Relaxed crystal structures

RuIrTe4 (P21/c), relaxed in r2SCAN+rVV10:
{"group": "P2_1/c", "cell": {"a": 6.432, "b": 6.438, "c": 6.438, "beta": 90.18}, "sites": [["Ru", "2a", 0, 0, 0], ["Ir", "2d", 0.5, 0, 0.5], ["Te", "4e", 0.3655, 0.3698, 0.3696], ["Te", "4e", 0.8722, 0.132, 0.6317]]}

PtRuTe4 (P21/c), relaxed in r2SCAN+rVV10:
{"group": "P2_1/c", "cell": {"a": 6.502, "b": 6.53, "c": 6.517, "beta": 89.71}, "sites": [["Ru", "2a", 0, 0, 0], ["Pt", "2d", 0.5, 0, 0.5], ["Te", "4e", 0.3615, 0.3718, 0.3742], ["Te", "4e", 0.8786, 0.1341, 0.6349]]}

NiRuTe4 (P21/c), relaxed in r2SCAN+rVV10:
{"group": "P2_1/c", "cell": {"a": 6.443, "b": 6.458, "c": 6.446, "beta": 89.73}, "sites": [["Ru", "2a", 0, 0, 0], ["Ni", "2d", 0.5, 0, 0.5], ["Te", "4e", 0.3715, 0.3745, 0.3764], ["Te", "4e", 0.8771, 0.1288, 0.6295]]}

W3Mo3Te8 (R3), relaxed in r2SCAN+rVV10:
{"group": "R3", "cell": {"a": 10.283, "c": 11.763}, "sites": [["Mo", "9b", 0.015, 0.157, 0.4034], ["W", "9b", 0.9855, 0.8439, 0.5968], ["Te", "9b", 0.3292, 0.2966, 0.4137], ["Te", "9b", 0.6711, 0.7035, 0.587], ["Te", "3a", 0, 0, 0.2107], ["Te", "3a", 0, 0, 0.7911]]}

PdPtRu2Te8 (P-1), relaxed in r2SCAN+rVV10:
{"group": "P-1", "cell": {"a": 6.513, "b": 6.538, "c": 6.517, "alpha": 90.03, "beta": 89.52, "gamma": 89.84}, "sites": [["Ru", "1a", 0, 0, 0], ["Ru", "1g", 0, 0.5, 0.5], ["Pt", "1f", 0.5, 0, 0.5], ["Pd", "1e", 0.5, 0.5, 0], ["Te", "2i", 0.3635, 0.3726, 0.3779], ["Te", "2i", 0.6374, 0.8745, 0.1244], ["Te", "2i", 0.8791, 0.1341, 0.6352], ["Te", "2i", 0.1187, 0.6324, 0.8661]]}

PdRuIr2Te8 (P-1), relaxed in r2SCAN+rVV10:
{"group": "P-1", "cell": {"a": 6.498, "b": 6.501, "c": 6.515, "alpha": 90.24, "beta": 89.86, "gamma": 89.82}, "sites": [["Ru", "1a", 0, 0, 0], ["Ir", "1g", 0, 0.5, 0.5], ["Ir", "1f", 0.5, 0, 0.5], ["Pd", "1e", 0.5, 0.5, 0], ["Te", "2i", 0.3676, 0.3665, 0.377], ["Te", "2i", 0.6346, 0.8785, 0.1301], ["Te", "2i", 0.8696, 0.1302, 0.6347], ["Te", "2i", 0.1202, 0.6339, 0.8684]]}

PdRuIr2Te8 (P-1), relaxed in r2SCAN+rVV10:
{"group": "P-1", "cell": {"a": 10.214, "b": 16.112, "c": 5.364, "alpha": 89.95, "beta": 90.38, "gamma": 78.68}, "sites": [["Ru", "1a", 0, 0, 0], ["Ru", "2i", 0.0008, 0.2489, -0.005], ["Pd", "1c", 0, 0.5, 0], ["Pd", "2i", 0.6801, 0.1647, 0.5017], ["Ir", "2i", 0.6808, 0.4149, 0.5093], ["Ir", "2i", 0.6816, 0.6653, 0.5092], ["Ir", "2i", 0.6809, 0.9146, 0.5084], ["Te", "2i", 0.2392, 0.2194, 0.2062], ["Te", "2i", 0.2431, 0.4695, 0.2099], ["Te", "2i", 0.2392, 0.7201, 0.2092], ["Te", "2i", 0.2389, 0.9709, 0.2093], ["Te", "2i", 0.4279, 0.1963, 0.7501], ["Te", "2i", 0.4358, 0.4453, 0.7398], ["Te", "2i", 0.4391, 0.6933, 0.7405], ["Te", "2i", 0.4392, 0.9474, 0.7425], ["Te", "2i", 0.9177, 0.1351, 0.2743], ["Te", "2i", 0.9108, 0.3816, 0.2813], ["Te", "2i", 0.9125, 0.6401, 0.2873], ["Te", "2i", 0.9127, 0.8865, 0.2817]]}

PdRuIr2Te8 (P21/m), relaxed in r2SCAN+rVV10:
{"group": "P2_1/m", "cell": {"a": 26.472, "b": 4.035, "c": 5.423, "beta": 89.1}, "sites": [["Ir", "2e", 0.0679, 0.75, 0.0026], ["Ir", "2e", 0.4318, 0.25, 0.5109], ["Ru", "2e", 0.1879, 0.25, 0.4863], ["Pd", "2e", 0.309, 0.75, -0.0123], ["Te", "2e", 0.0244, 0.25, 0.7612], ["Te", "2e", 0.0972, 0.25, 0.2805], ["Te", "2e", 0.1545, 0.75, 0.7661], ["Te", "2e", 0.2176, 0.75, 0.206], ["Te", "2e", 0.2765, 0.25, 0.692], ["Te", "2e", 0.3456, 0.25, 0.2818], ["Te", "2e", 0.4026, 0.75, 0.7894], ["Te", "2e", 0.4764, 0.75, 0.2633]]}
